Relaxed crystal structures

CaV3O8 (C2/m), relaxed in r2SCAN+U+rVV10:
{"group": "C2/m", "cell": {"a": 8.277, "b": 5.613, "c": 6.737, "beta": 91.41}, "sites": [["Ca", "2a", 0, 0, 0], ["V", "2c", 0, 0, 0.5], ["V", "4i", 0.3665, 0, 0.7266], ["O", "4i", 0.2209, 0, 0.5392], ["O", "4i", 0.2826, 0, 0.9443], ["O", "8j", 0.0193, 0.24, 0.2896]]}

Mg4VO5 (I4/m), relaxed in r2SCAN+U+rVV10:
{"group": "I4/m", "cell": {"a": 6.676, "c": 4.228}, "sites": [["Mg", "8h", 0.1996, 0.3988, 0], ["V", "2a", 0, 0, 0], ["O", "2b", 0, 0, 0.5], ["O", "8h", 0.1035, 0.6944, 0]]}

PbCeV2O8 (I-4m2), relaxed in r2SCAN+U+rVV10:
{"group": "I-4m2", "cell": {"a": 7.339, "c": 6.428}, "sites": [["Pb", "2a", 0, 0, 0], ["Ce", "2c", 0, 0.5, 0.25], ["V", "2b", 0, 0, 0.5], ["V", "2d", 0, 0.5, 0.75], ["O", "8i", 0.1882, 0, 0.6587], ["O", "8i", 0.3278, 0, 0.0709]]}

SrCeV2O8 (I-4m2), relaxed in r2SCAN+U+rVV10:
{"group": "I-4m2", "cell": {"a": 7.319, "c": 6.397}, "sites": [["Sr", "2a", 0, 0, 0], ["Ce", "2c", 0, 0.5, 0.25], ["V", "2b", 0, 0, 0.5], ["V", "2d", 0, 0.5, 0.75], ["O", "8i", 0.1879, 0, 0.6598], ["O", "8i", 0.3272, 0, 0.0709]]}

Mn2V3O8 (C2/m), relaxed in r2SCAN+U+rVV10:
{"group": "C2/m", "cell": {"a": 10.565, "b": 5.95, "c": 4.822, "beta": 111.24}, "sites": [["Mn", "4i", 0.2761, 0, 0.8402], ["V", "2a", 0, 0, 0], ["V", "4h", 0, 0.2734, 0.5], ["O", "4i", 0.1029, 0, 0.3992], ["O", "4i", 0.3933, 0, 0.5743], ["O", "8j", 0.1129, 0.2249, 0.8924]]}

MnV2O6 (C2/m), relaxed in r2SCAN+U+rVV10:
{"group": "C2/m", "cell": {"a": 9.275, "b": 3.505, "c": 6.676, "beta": 113.59}, "sites": [["Mn", "2a", 0, 0, 0], ["V", "4i", 0.1861, 0, 0.6452], ["O", "4i", 0.0283, 0, 0.7089], ["O", "4i", 0.3074, 0, 0.4359], ["O", "4i", 0.3428, 0, 0.886]]}

Al2VO5 (C2/c), relaxed in r2SCAN+U+rVV10:
{"group": "C2/c", "cell": {"a": 9.461, "b": 4.89, "c": 6.784, "beta": 111.36}, "sites": [["V", "4a", 0, 0, 0], ["Al", "8f", 0.1294, 0.4919, 0.2175], ["O", "4e", 0, 0.7893, 0.25], ["O", "8f", 0.0863, 0.3446, 0.4484], ["O", "8f", 0.1879, 0.1518, 0.1543]]}
